Relaxed point defects in RbInSb (C2/m)

Each is one defect in a periodic cell, named by the atoms that it adds and removes. Nearby atoms may have rearranged, and its site needn't be the most stable one. Unless it was free, the lattice is the bulk crystal's, which may come from another functional.

One interstitial Sb atom (In16Rb16Sb17, charge +2, atomic moments summing to 0.5 μB), relaxed in r2SCAN+rVV10:
49
Lattice="-12.117 0 -0.0656 4.6283 -9.2032 -7.4929 -4.6283 -9.2032 7.4929" pbc="T T T"
In 0.017 -9.252 -7.162
Sb -4.945 -9.209 -5.708
Rb -8.351 -9.249 -4.92
Rb -2.27 -6.897 -4.941
Rb -2.313 -11.514 -4.823
Rb 0.953 -4.571 -3.177
Rb -5.172 -6.896 -2.744
Rb -5.218 -11.512 -2.624
Rb 0.864 -9.16 -2.649
Rb 0.814 -13.822 -2.509
Sb -2.54 -9.2 -1.855
Sb -8.491 -6.872 -1.929
Sb -2.545 -4.593 -1.917
Sb -8.483 -2.317 -1.915
Sb -2.534 -13.814 -1.796
Sb -8.584 -11.457 -1.779
Sb -8.588 -16.168 -1.75
In -7.514 -13.794 -0.377
In -1.459 -11.488 -0.387
In -7.5 -9.16 -0.402
In -7.505 -4.599 -0.4
In -1.445 -16.105 -0.347
In -1.757 -6.955 -0.313
In -1.758 -2.253 -0.302
Sb -12.111 -4.607 -0.063
In -10.351 -6.96 0.232
In -10.362 -2.246 0.239
In -10.657 -16.125 0.317
In -4.602 -13.818 0.305
In -10.67 -11.509 0.275
In -4.626 -9.169 0.306
In -4.612 -4.607 0.328
Sb -3.532 -16.155 1.707
Sb -9.581 -13.798 1.724
Sb -3.528 -11.447 1.679
Sb -9.583 -9.234 1.748
Sb -3.633 -6.888 1.844
Sb -9.574 -4.613 1.846
Sb -3.622 -2.336 1.858
Rb -12.929 -13.79 2.44
Rb -6.893 -11.503 2.542
Rb -12.972 -9.158 2.575
Rb -6.961 -6.904 2.686
Rb -13.073 -4.635 3.109
Rb -9.783 -11.507 4.738
Rb -3.77 -9.249 4.843
Rb -9.849 -6.909 4.883
Sb -7.158 -9.179 5.675
In -12.114 -9.241 7.117

Rb in place of one In atom (In15Rb17Sb16, charge -2), relaxed in r2SCAN+rVV10:
48
Lattice="-12.117 0 -0.0656 4.6283 -9.2032 -7.4929 -4.6283 -9.2032 7.4929" pbc="T T T"
In 0.025 -9.219 -7.167
Sb -4.977 -9.213 -5.718
Rb -8.352 -9.203 -4.978
Rb -2.281 -11.51 -4.891
Rb -2.272 -6.895 -4.898
Rb 0.733 -14.006 -2.721
Rb 1.024 -9.212 -2.665
Rb 0.76 -4.406 -2.747
Rb -5.203 -11.469 -2.607
Rb -5.199 -6.938 -2.638
Sb -8.772 -11.861 -2.103
Sb -8.777 -6.562 -2.081
Sb -2.297 -9.193 -1.936
Sb -8.541 -16.111 -1.768
Sb -2.549 -13.791 -1.796
Sb -2.535 -4.606 -1.798
Sb -8.554 -2.259 -1.777
Rb -7.563 -9.222 -0.506
In -7.527 -13.763 -0.39
In -1.372 -11.473 -0.387
In -1.367 -6.901 -0.372
In -7.531 -4.618 -0.415
In -1.455 -16.068 -0.339
In -1.455 -2.311 -0.347
In -10.587 -11.511 0.238
In -10.626 -16.088 0.323
In -4.606 -13.776 0.341
In -4.368 -9.182 0.264
In -10.574 -6.94 0.257
In -4.607 -4.648 0.321
In -10.628 -2.337 0.311
Sb -3.542 -16.106 1.747
Sb -3.546 -2.316 1.75
Sb -9.564 -13.793 1.778
Sb -3.417 -11.54 1.782
Sb -3.426 -6.841 1.802
Sb -9.548 -4.616 1.761
Sb -9.833 -9.23 1.93
Rb -12.935 -13.743 2.508
Rb -6.896 -6.979 2.545
Rb -12.906 -4.652 2.483
Rb -6.878 -11.442 2.594
Rb -13.12 -9.175 2.669
Rb -9.836 -11.51 4.849
Rb -9.822 -6.905 4.831
Rb -3.743 -9.186 4.919
Sb -7.119 -9.193 5.701
In -12.139 -9.186 7.134

Rb in place of one In atom (In15Rb17Sb16, charge -1, atomic moments summing to 0.5 μB), relaxed in r2SCAN+rVV10:
48
Lattice="-12.117 0 -0.0656 4.6283 -9.2032 -7.4929 -4.6283 -9.2032 7.4929" pbc="T T T"
In 0.015 -9.213 -7.165
Sb -4.977 -9.213 -5.728
Rb -8.354 -9.2 -4.973
Rb -2.298 -11.524 -4.925
Rb -2.294 -6.877 -4.937
Rb 0.76 -13.971 -2.7
Rb -5.201 -11.521 -2.683
Rb 1.008 -9.21 -2.684
Rb -5.201 -6.88 -2.711
Rb 0.788 -4.455 -2.702
Sb -8.747 -11.781 -2.076
Sb -2.319 -9.189 -1.956
Sb -8.732 -6.65 -2.049
Sb -8.571 -16.113 -1.776
Sb -2.546 -13.795 -1.803
Sb -2.537 -4.603 -1.799
Sb -8.578 -2.263 -1.787
In -7.553 -13.758 -0.419
In -1.361 -11.499 -0.393
Rb -7.357 -9.232 -0.378
In -1.351 -6.879 -0.38
In -7.559 -4.624 -0.43
In -1.46 -16.071 -0.331
In -1.462 -2.303 -0.344
In -10.56 -11.466 0.236
In -10.645 -16.092 0.321
In -4.636 -13.81 0.292
In -4.107 -9.187 0.294
In -10.543 -6.977 0.261
In -4.637 -4.615 0.282
In -10.649 -2.33 0.307
Sb -9.586 -13.772 1.742
Sb -9.579 -4.63 1.737
Sb -3.557 -2.322 1.748
Sb -3.554 -16.092 1.753
Sb -3.481 -11.553 1.766
Sb -3.478 -6.835 1.78
Sb -9.805 -9.228 1.934
Rb -12.954 -13.738 2.538
Rb -12.935 -4.649 2.504
Rb -6.929 -6.915 2.635
Rb -6.917 -11.504 2.678
Rb -13.108 -9.183 2.678
Rb -9.858 -11.491 4.849
Rb -9.851 -6.918 4.831
Rb -3.765 -9.193 4.92
Sb -7.136 -9.191 5.711
In -12.151 -9.19 7.126

Rb in place of one Sb atom (In16Rb17Sb15, charge +2), relaxed in r2SCAN+rVV10:
48
Lattice="-12.117 0 -0.0656 4.6283 -9.2032 -7.4929 -4.6283 -9.2032 7.4929" pbc="T T T"
In -0.054 -9.175 -7.191
Sb 1.131 -6.986 -5.702
Rb -8.463 -9.187 -4.869
Rb -2.136 -11.68 -4.759
Rb -2.211 -6.733 -4.814
Rb -5.063 -9.595 -4.684
Rb 0.886 -4.628 -2.837
Rb 0.92 -13.799 -2.654
Rb 0.861 -9.189 -2.572
Rb -5.167 -6.626 -2.458
Rb -5.089 -11.842 -2.204
Sb -8.495 -11.497 -1.881
Sb -2.585 -9.179 -1.924
Sb -8.551 -6.817 -1.835
Sb -2.464 -4.498 -1.799
Sb -8.6 -2.157 -1.794
Sb -2.394 -13.954 -1.735
In -7.524 -13.886 -0.446
In -1.457 -11.497 -0.442
In -7.509 -9.158 -0.434
In -1.48 -6.857 -0.415
In -7.527 -4.473 -0.383
In -1.577 -2.174 -0.382
In -1.37 -16.252 -0.309
In -7.738 -18.183 -0.196
In -10.789 -2.513 -0.008
In -10.43 -16.305 0.203
In -10.624 -11.512 0.196
In -10.662 -6.878 0.238
In -4.624 -9.177 0.267
In -4.575 -4.523 0.326
In -4.546 -13.955 0.351
Sb -9.602 -13.878 1.628
Sb -3.542 -11.505 1.645
Sb -9.588 -9.189 1.666
Sb -3.542 -6.885 1.684
Sb -9.612 -4.465 1.737
Sb -3.535 -2.227 1.761
Rb -12.957 -13.786 2.471
Rb -6.942 -11.515 2.497
Rb -12.97 -9.205 2.49
Rb -6.932 -6.874 2.523
Rb -13.003 -4.57 2.513
Rb -9.868 -11.47 4.734
Rb -3.829 -9.193 4.689
Rb -9.816 -6.911 4.722
Sb -13.179 -6.888 5.44
Sb -7.198 -9.163 5.633

Rb in place of one Sb atom (In16Rb17Sb15, charge +4), relaxed in r2SCAN+rVV10:
48
Lattice="-12.117 0 -0.0656 4.6283 -9.2032 -7.4929 -4.6283 -9.2032 7.4929" pbc="T T T"
In 0.168 -9.211 -7.215
Rb -4.709 -9.298 -5.49
Rb -8.378 -9.196 -4.785
Rb -2.217 -6.645 -4.801
Rb -2.137 -11.779 -4.747
Rb 0.864 -13.758 -2.765
Rb 0.875 -4.675 -2.787
Rb 0.799 -9.199 -2.648
Rb -5.193 -11.704 -2.4
Rb -5.22 -6.708 -2.44
Sb -2.657 -9.192 -1.981
Sb -8.594 -11.516 -1.813
Sb -8.59 -6.873 -1.783
Sb -2.476 -4.561 -1.777
Sb -2.462 -13.872 -1.742
Sb -8.59 -2.256 -1.554
Sb -8.613 -16.126 -1.539
In -1.517 -11.44 -0.425
In -7.543 -9.195 -0.369
In -1.503 -6.936 -0.408
In -1.585 -2.224 -0.387
In -1.57 -16.186 -0.316
In -7.471 -13.744 -0.312
In -7.468 -4.626 -0.295
In -10.899 -2.696 0.125
In -10.882 -15.754 0.192
In -10.727 -11.41 0.213
In -10.712 -7.007 0.242
In -4.644 -9.206 0.284
In -4.548 -13.83 0.379
In -4.534 -4.6 0.371
Sb -9.632 -13.761 1.701
Sb -3.516 -11.462 1.721
Sb -3.513 -6.951 1.733
Sb -9.625 -4.598 1.741
Sb -3.548 -16.157 1.796
Sb -9.597 -9.213 1.759
Sb -3.503 -2.26 1.772
Rb -13.006 -13.736 2.592
Rb -6.885 -11.455 2.603
Rb -12.968 -9.209 2.609
Rb -6.895 -6.944 2.579
Rb -13.01 -4.671 2.611
Rb -9.83 -11.603 4.75
Rb -9.835 -6.801 4.739
Rb -3.726 -9.2 4.823
Sb -7.126 -9.183 5.604
In -11.765 -9.181 6.715

Rb in place of one Sb atom (In16Rb17Sb15, charge -2), relaxed in r2SCAN+rVV10:
48
Lattice="-12.117 0 -0.0656 4.6283 -9.2032 -7.4929 -4.6283 -9.2032 7.4929" pbc="T T T"
In -3.067 -9.23 -7.468
In -0.009 -9.236 -7.293
Rb -8.447 -9.204 -5.144
Rb -2.269 -11.671 -4.894
Rb -2.298 -6.758 -4.924
Rb -5.157 -9.214 -4.31
Rb 0.829 -9.206 -2.684
Rb 0.91 -4.505 -2.577
Rb 0.923 -13.908 -2.535
Rb -5.172 -11.921 -2.417
Rb -5.2 -6.524 -2.392
Sb -8.53 -11.474 -1.926
Sb -2.584 -9.209 -1.904
Sb -8.541 -6.916 -1.928
Sb -2.501 -4.54 -1.875
Sb -8.547 -16.206 -1.801
Sb -2.495 -13.878 -1.808
In -1.46 -11.525 -0.455
In -1.468 -6.862 -0.466
In -1.351 -16.179 -0.384
In -7.583 -13.853 -0.416
In -7.514 -9.185 -0.438
In -7.585 -4.509 -0.445
In -1.363 -2.248 -0.404
In -10.645 -11.473 0.208
In -10.649 -6.902 0.208
In -4.577 -13.938 0.336
In -4.623 -9.214 0.256
In -4.57 -4.492 0.314
In -10.519 -1.959 0.428
In -10.522 -16.428 0.498
Sb -9.654 -13.727 1.671
Sb -3.537 -11.514 1.668
Sb -9.627 -9.193 1.653
Sb -3.54 -6.903 1.664
Sb -9.644 -4.619 1.652
Sb -3.544 -16.152 1.806
Sb -3.525 -2.295 1.803
Rb -12.993 -13.845 2.474
Rb -6.917 -11.485 2.543
Rb -12.987 -9.189 2.526
Rb -6.931 -6.885 2.549
Rb -12.992 -4.589 2.509
Rb -9.805 -11.428 4.779
Rb -3.726 -9.199 4.791
Rb -9.813 -7.012 4.789
Sb -7.089 -9.201 5.537
Sb -13.172 -11.408 5.609

Rb in place of one Sb atom (In16Rb17Sb15, charge +1, atomic moments summing to 0.5 μB), relaxed in r2SCAN+rVV10:
48
Lattice="-12.117 0 -0.0656 4.6283 -9.2032 -7.4929 -4.6283 -9.2032 7.4929" pbc="T T T"
In -0.017 -9.154 -7.2
Sb 1.183 -6.985 -5.667
Rb -8.408 -9.275 -4.953
Rb -2.146 -11.716 -4.769
Rb -2.184 -6.748 -4.831
Rb -4.972 -9.474 -4.581
Rb 0.874 -4.521 -2.68
Rb 0.931 -13.816 -2.642
Rb 0.873 -9.198 -2.581
Rb -5.225 -6.651 -2.476
Rb -5.087 -11.871 -2.223
Sb -8.493 -11.511 -1.868
Sb -2.565 -9.194 -1.901
Sb -8.584 -6.824 -1.851
Sb -2.544 -4.559 -1.873
Sb -2.385 -13.97 -1.724
In -1.546 -2.254 -0.465
In -7.533 -13.911 -0.437
In -1.451 -11.516 -0.43
In -7.528 -9.151 -0.443
In -1.482 -6.845 -0.424
In -7.579 -4.46 -0.395
In -1.334 -16.273 -0.31
In -10.398 -16.386 0.217
In -10.627 -11.533 0.212
In -10.776 -2.192 0.184
In -4.635 -9.18 0.258
In -10.664 -6.848 0.263
In -4.614 -4.533 0.284
In -4.531 -13.981 0.364
Sb -9.62 -13.907 1.634
Sb -3.558 -11.511 1.647
Sb -9.612 -9.199 1.654
Sb -3.564 -6.877 1.671
Sb -9.638 -4.475 1.716
Sb -3.542 -2.248 1.708
Rb -12.975 -13.77 2.517
Rb -6.963 -11.531 2.485
Rb -12.989 -9.198 2.474
Rb -6.958 -6.87 2.506
Rb -13.006 -4.549 2.486
Rb -9.866 -11.461 4.745
Rb -3.832 -9.196 4.678
Rb -9.809 -6.908 4.694
Sb -13.17 -6.893 5.422
Sb -7.191 -9.165 5.613
Sb -13.232 -11.33 5.707
In -12.303 -8.991 7.258

Rb in place of one Sb atom (In16Rb17Sb15, charge +3, atomic moments summing to 0.5 μB), relaxed in r2SCAN+rVV10:
48
Lattice="-12.117 0 -0.0656 4.6283 -9.2032 -7.4929 -4.6283 -9.2032 7.4929" pbc="T T T"
In 0.117 -9.223 -7.147
Rb -4.623 -9.308 -5.422
Rb -8.38 -9.213 -4.828
Rb -2.2 -6.657 -4.814
Rb -2.126 -11.77 -4.74
Rb 0.855 -4.651 -2.775
Rb 0.862 -13.772 -2.737
Rb 0.82 -9.195 -2.63
Rb -5.235 -6.728 -2.466
Rb -5.195 -11.702 -2.419
Sb -2.637 -9.194 -1.954
Sb -8.592 -11.513 -1.817
Sb -8.598 -6.862 -1.8
Sb -2.512 -4.567 -1.795
Sb -8.611 -16.116 -1.663
Sb -2.473 -13.856 -1.735
Sb -8.612 -2.269 -1.673
In -1.501 -11.445 -0.403
In -7.549 -9.182 -0.381
In -1.498 -6.918 -0.401
In -1.566 -2.258 -0.39
In -1.538 -16.172 -0.328
In -7.501 -13.766 -0.329
In -7.502 -4.599 -0.314
In -10.856 -2.628 0.136
In -10.824 -15.841 0.188
In -10.704 -11.443 0.236
In -4.644 -9.202 0.284
In -10.695 -6.95 0.26
In -4.569 -13.83 0.371
In -4.564 -4.599 0.355
Sb -9.624 -13.786 1.72
Sb -3.53 -11.463 1.726
Sb -9.602 -9.199 1.746
Sb -3.528 -6.937 1.731
Sb -3.528 -16.144 1.792
Sb -9.607 -4.583 1.772
Sb -3.495 -2.289 1.78
Rb -13 -13.75 2.581
Rb -6.905 -11.455 2.596
Rb -12.97 -9.194 2.619
Rb -6.905 -6.942 2.595
Rb -12.992 -4.658 2.606
Rb -9.836 -11.578 4.749
Rb -3.758 -9.199 4.84
Rb -9.813 -6.82 4.769
Sb -7.157 -9.193 5.649
In -11.809 -9.186 6.738

Rb in place of one Sb atom (In16Rb17Sb15, charge -1, atomic moments summing to 0.5 μB), relaxed in r2SCAN+rVV10:
48
Lattice="-12.117 0 -0.0656 4.6283 -9.2032 -7.4929 -4.6283 -9.2032 7.4929" pbc="T T T"
In -0.017 -9.224 -7.218
Rb -8.466 -9.228 -5.114
Rb -2.279 -11.661 -4.879
Rb -2.285 -6.753 -4.909
Rb -5.201 -9.221 -4.301
Rb 0.832 -9.205 -2.662
Rb 0.926 -13.881 -2.565
Rb 0.912 -4.506 -2.58
Rb -5.142 -11.931 -2.4
Rb -5.203 -6.518 -2.407
Sb -8.514 -11.481 -1.928
Sb -2.584 -9.207 -1.916
Sb -8.549 -6.907 -1.92
Sb -2.492 -4.545 -1.857
Sb -2.453 -13.902 -1.776
In -1.461 -6.871 -0.456
In -1.355 -16.203 -0.351
In -7.577 -13.854 -0.423
In -1.45 -11.509 -0.446
In -7.509 -9.183 -0.447
In -7.592 -4.506 -0.44
In -1.379 -2.266 -0.387
In -10.632 -11.477 0.203
In -4.623 -9.212 0.243
In -10.639 -6.911 0.218
In -4.575 -13.926 0.338
In -4.587 -4.515 0.306
In -10.507 -1.983 0.43
In -10.46 -16.403 0.459
Sb -9.649 -13.747 1.665
Sb -3.539 -11.504 1.666
Sb -9.602 -9.202 1.652
Sb -3.543 -6.906 1.661
Sb -9.642 -4.624 1.661
Sb -3.535 -16.148 1.799
Sb -3.545 -2.297 1.781
Rb -12.997 -13.824 2.484
Rb -6.917 -11.498 2.539
Rb -12.97 -9.188 2.517
Rb -6.928 -6.884 2.549
Rb -12.99 -4.592 2.511
Rb -9.813 -11.456 4.766
Rb -3.77 -9.199 4.785
Rb -9.81 -6.975 4.766
Sb -13.182 -11.409 5.597
Sb -7.145 -9.208 5.618
Sb -13.176 -6.968 5.617
In -12.355 -9.193 7.414

In in place of one Rb atom (In17Rb15Sb16, charge -2), relaxed in r2SCAN+rVV10:
48
Lattice="-12.117 0 -0.0656 4.6283 -9.2032 -7.4929 -4.6283 -9.2032 7.4929" pbc="T T T"
In 0.029 -9.237 -7.29
Sb 1.319 -7.195 -5.597
Sb -5.488 -9.203 -5.535
Rb -2.298 -6.936 -4.968
Rb -2.377 -11.42 -4.899
In -8.478 -9.36 -4.654
Rb 0.878 -13.822 -2.654
Rb -5.221 -6.834 -2.706
Rb 0.861 -4.544 -2.668
Rb -5.164 -11.562 -2.595
Rb 0.791 -9.105 -2.559
Sb -8.56 -11.33 -2.109
Sb -8.566 -16.14 -1.836
Sb -2.515 -13.86 -1.825
Sb -2.572 -9.166 -1.833
Sb -8.589 -6.812 -1.801
Sb -2.522 -4.568 -1.79
Sb -8.528 -2.259 -1.812
In -7.483 -13.744 -0.498
In -7.506 -9.156 -0.467
In -1.42 -16.181 -0.4
In -1.484 -11.509 -0.444
In -1.48 -6.876 -0.356
In -7.512 -4.535 -0.35
In -1.46 -2.208 -0.32
In -10.657 -11.493 0.121
In -10.695 -16.138 0.245
In -4.613 -9.212 0.305
In -10.662 -6.875 0.305
In -10.709 -2.292 0.272
In -4.527 -14.018 0.407
In -4.595 -4.559 0.356
Sb -9.622 -13.769 1.62
Sb -3.507 -11.502 1.721
Sb -9.59 -9.246 1.651
Sb -3.554 -6.914 1.759
Sb -9.611 -4.582 1.768
Sb -3.568 -2.263 1.812
Rb -12.987 -13.854 2.517
Rb -6.901 -11.549 2.527
Rb -12.95 -9.203 2.547
Rb -13.001 -4.567 2.524
Rb -6.937 -6.909 2.557
Rb -9.784 -11.488 4.776
Rb -3.667 -9.23 4.808
Rb -9.813 -6.969 4.803
Sb -7.028 -9.23 5.533
In -12.217 -9.183 7.329

In in place of one Sb atom (In17Rb16Sb15, charge +2), relaxed in r2SCAN+rVV10:
48
Lattice="-12.117 0 -0.0656 4.6283 -9.2032 -7.4929 -4.6283 -9.2032 7.4929" pbc="T T T"
In 0.193 -9.239 -7.105
In -4.916 -9.034 -6.079
Rb -8.339 -9.213 -4.912
Rb -2.334 -6.777 -4.929
Rb -2.295 -11.597 -4.845
Rb -5.217 -11.565 -2.684
Rb 0.796 -9.201 -2.711
Rb -5.229 -6.813 -2.719
Rb 0.885 -13.883 -2.579
Rb 0.888 -4.605 -2.626
Sb -8.599 -11.514 -1.882
Sb -2.625 -9.182 -1.919
Sb -8.58 -6.948 -1.868
Sb -2.529 -13.796 -1.798
Sb -2.486 -4.62 -1.786
Sb -8.488 -2.356 -1.831
Sb -8.598 -16.254 -1.448
In -1.507 -11.433 -0.416
In -7.526 -9.219 -0.398
In -1.501 -6.964 -0.374
In -7.523 -4.679 -0.395
In -1.511 -16.042 -0.283
In -7.539 -13.737 -0.33
In -1.55 -2.313 -0.337
In -10.718 -11.394 0.204
In -10.663 -6.984 0.228
In -4.605 -13.776 0.329
In -4.627 -9.216 0.272
In -4.56 -4.673 0.334
In -10.518 -2.323 0.358
In -10.796 -15.888 0.558
Sb -9.648 -13.579 1.743
Sb -3.526 -11.469 1.739
Sb -9.593 -9.202 1.723
Sb -9.627 -4.685 1.702
Sb -3.577 -16.079 1.798
Sb -3.527 -6.972 1.779
Sb -3.531 -2.375 1.814
Rb -13.029 -13.731 2.599
Rb -6.874 -11.443 2.634
Rb -12.95 -9.218 2.627
Rb -6.914 -6.932 2.622
Rb -12.996 -4.695 2.613
Rb -9.719 -11.51 4.805
Rb -9.838 -6.899 4.841
Rb -3.695 -9.222 4.883
Sb -7.06 -9.165 5.732
In -11.894 -9.396 7.088

Sb in place of one Rb atom (In16Rb15Sb17, charge +2), relaxed in r2SCAN+rVV10:
48
Lattice="-12.117 0 -0.0656 4.6283 -9.2032 -7.4929 -4.6283 -9.2032 7.4929" pbc="T T T"
In 0.218 -9.244 -7.125
Sb -5.728 -9.149 -5.429
Rb -2.436 -11.495 -5.022
Rb -2.37 -6.946 -4.982
Sb -8.301 -9.037 -4.129
Rb 0.632 -9.245 -2.813
Rb -5.173 -11.573 -2.701
Rb -5.166 -6.849 -2.667
Rb 0.927 -13.8 -2.611
Rb 0.931 -4.606 -2.557
Sb -8.51 -11.315 -1.986
Sb -2.474 -13.773 -1.854
Sb -2.637 -9.22 -1.867
Sb -8.561 -7.064 -1.815
Sb -2.488 -4.619 -1.847
Sb -8.545 -16.157 -1.664
Sb -8.584 -2.177 -1.65
In -7.423 -4.578 -0.477
In -1.475 -16.111 -0.43
In -7.401 -13.771 -0.43
In -1.479 -11.444 -0.419
In -1.542 -6.956 -0.424
In -1.51 -2.275 -0.353
In -7.423 -9.232 -0.244
In -10.707 -11.359 0.149
In -10.778 -16.067 0.296
In -4.46 -13.811 0.314
In -10.808 -7.112 0.254
In -4.531 -4.636 0.272
In -10.815 -2.307 0.336
In -4.553 -9.249 0.363
Sb -9.599 -13.678 1.505
Sb -9.615 -4.755 1.461
Sb -3.412 -16.154 1.806
Sb -3.443 -11.519 1.79
Sb -9.578 -9.244 1.764
Sb -3.514 -6.916 1.761
Sb -3.538 -2.372 1.785
Rb -12.922 -13.83 2.593
Rb -6.835 -11.556 2.647
Rb -12.971 -9.205 2.636
Rb -6.883 -6.867 2.614
Rb -12.958 -4.601 2.552
Rb -9.798 -11.58 4.738
Rb -9.772 -6.82 4.747
Rb -3.776 -9.185 4.837
Sb -7.16 -9.213 5.632
In -11.804 -9.17 6.895

Sb in place of one Rb atom (In16Rb15Sb17, charge -2), relaxed in r2SCAN+rVV10:
48
Lattice="-12.117 0 -0.0656 4.6283 -9.2032 -7.4929 -4.6283 -9.2032 7.4929" pbc="T T T"
In 0.069 -9.275 -7.201
Sb -4.951 -9.182 -5.736
Rb -2.239 -11.485 -4.929
Rb -2.303 -6.872 -4.934
Sb -8.128 -10.191 -4.396
Rb 0.914 -9.077 -2.78
Rb -5.406 -7.042 -2.823
Rb -5.11 -11.49 -2.669
Rb 0.959 -13.766 -2.575
Rb 0.817 -4.539 -2.576
Sb -8.541 -16.158 -1.877
Sb -2.625 -4.678 -1.859
Sb -2.437 -13.825 -1.813
Sb -8.513 -11.312 -1.819
Sb -2.506 -9.144 -1.807
Sb -8.683 -6.842 -1.776
Sb -8.578 -2.309 -1.832
In -7.457 -13.819 -0.52
In -1.404 -16.183 -0.357
In -1.507 -11.46 -0.379
In -7.553 -4.59 -0.356
In -1.493 -2.334 -0.36
In -7.52 -9.053 -0.321
In -1.492 -6.852 -0.308
In -10.765 -11.383 0.239
In -10.639 -16.166 0.252
In -4.555 -13.872 0.276
In -4.598 -9.146 0.322
In -10.705 -6.858 0.35
In -4.648 -4.558 0.334
In -10.767 -2.267 0.439
Sb -9.601 -13.724 1.526
Sb -3.479 -16.154 1.723
Sb -3.598 -11.52 1.736
Sb -9.659 -9.176 1.776
Sb -3.568 -6.878 1.817
Sb -9.608 -4.561 1.821
Sb -3.42 -2.299 1.823
Rb -12.977 -13.87 2.566
Rb -6.97 -11.493 2.566
Rb -13.043 -9.223 2.589
Rb -6.936 -6.856 2.616
Rb -12.95 -4.641 2.603
Rb -9.836 -11.545 4.799
Rb -9.788 -6.923 4.831
Rb -3.752 -9.268 4.885
Sb -7.13 -9.226 5.619
In -12.117 -9.241 7.131

Sb in place of one Rb atom (In16Rb15Sb17, charge -4), loosely relaxed in r2SCAN+rVV10:
48
Lattice="-12.117 0 -0.0656 4.6283 -9.2032 -7.4929 -4.6283 -9.2032 7.4929" pbc="T T T"
In -0.008 -9.261 -7.317
Sb -5.244 -9.226 -5.713
Sb -8.124 -9.07 -5.213
Rb -2.426 -11.399 -4.855
Rb -2.484 -6.987 -4.911
Rb 0.993 -9.201 -2.778
Rb -5.356 -6.966 -2.769
Rb 0.842 -13.857 -2.597
Rb -5.228 -11.485 -2.607
Rb 0.787 -4.544 -2.647
Sb -8.622 -11.491 -1.81
Sb -2.475 -9.157 -1.782
Sb -8.658 -6.839 -1.791
Sb -2.541 -4.587 -1.754
Sb -2.472 -13.888 -1.649
In -7.531 -13.801 -0.407
In -1.469 -11.515 -0.379
In -7.557 -9.153 -0.418
In -7.499 -4.588 -0.373
In -1.473 -6.827 -0.334
In -1.375 -16.522 -0.018
In -1.356 -1.868 0.081
In -10.581 -16.116 0.159
In -10.559 -2.354 0.192
In -4.652 -13.853 0.339
In -10.682 -11.511 0.301
In -4.599 -9.162 0.312
In -10.686 -6.878 0.34
In -4.626 -4.604 0.31
Sb -3.561 -11.488 1.747
Sb -3.748 -16.157 1.79
Sb -9.634 -13.811 1.755
Sb -9.59 -9.203 1.751
Sb -3.537 -6.894 1.806
Sb -9.571 -4.603 1.815
Sb -3.697 -2.329 1.797
Rb -13.072 -14.01 2.445
Rb -12.964 -9.203 2.527
Rb -12.981 -4.4 2.543
Rb -6.914 -11.536 2.552
Rb -6.891 -6.881 2.611
Rb -9.703 -11.536 4.796
Rb -9.651 -6.951 4.829
Rb -3.593 -9.22 4.884
Sb -13.067 -11.569 5.499
Sb -13.021 -6.863 5.499
Sb -6.984 -9.259 5.564
In -12.161 -9.22 7.112

Sb in place of one Rb atom (In16Rb15Sb17, charge +1, atomic moments summing to 0.5 μB), relaxed in r2SCAN+rVV10:
48
Lattice="-12.117 0 -0.0656 4.6283 -9.2032 -7.4929 -4.6283 -9.2032 7.4929" pbc="T T T"
In 0.066 -9.216 -7.187
Sb -5.11 -9.186 -5.788
Rb -2.36 -11.536 -4.966
Rb -2.318 -6.879 -4.927
Sb -8.102 -9.126 -3.842
Rb 0.626 -9.226 -2.862
Rb -5.191 -11.552 -2.765
Rb -5.185 -6.869 -2.723
Rb 0.896 -13.777 -2.618
Rb 0.919 -4.641 -2.578
Sb -8.562 -11.311 -1.893
Sb -8.554 -16.11 -1.848
Sb -2.493 -13.802 -1.83
Sb -2.639 -9.215 -1.833
Sb -8.596 -7.077 -1.78
Sb -2.477 -4.596 -1.82
Sb -8.572 -2.24 -1.836
In -7.413 -13.831 -0.457
In -7.455 -4.534 -0.487
In -1.45 -16.144 -0.378
In -1.513 -11.469 -0.402
In -1.542 -6.941 -0.403
In -1.475 -2.223 -0.333
In -7.444 -9.221 -0.169
In -10.702 -16.103 0.218
In -10.756 -11.364 0.212
In -10.715 -2.297 0.242
In -4.508 -13.835 0.304
In -10.794 -7.097 0.276
In -4.535 -4.612 0.271
In -4.563 -9.246 0.384
Sb -9.595 -13.698 1.495
Sb -9.612 -4.72 1.487
Sb -3.546 -2.313 1.748
Sb -3.471 -16.148 1.768
Sb -3.495 -11.537 1.792
Sb -9.618 -9.244 1.823
Sb -3.545 -6.898 1.764
Rb -12.957 -4.537 2.532
Rb -12.926 -13.874 2.56
Rb -6.879 -11.568 2.649
Rb -13.002 -9.198 2.606
Rb -6.917 -6.85 2.624
Rb -9.808 -11.521 4.806
Rb -3.79 -9.191 4.833
Rb -9.8 -6.9 4.79
Sb -7.162 -9.202 5.637
In -12.107 -9.167 7.154
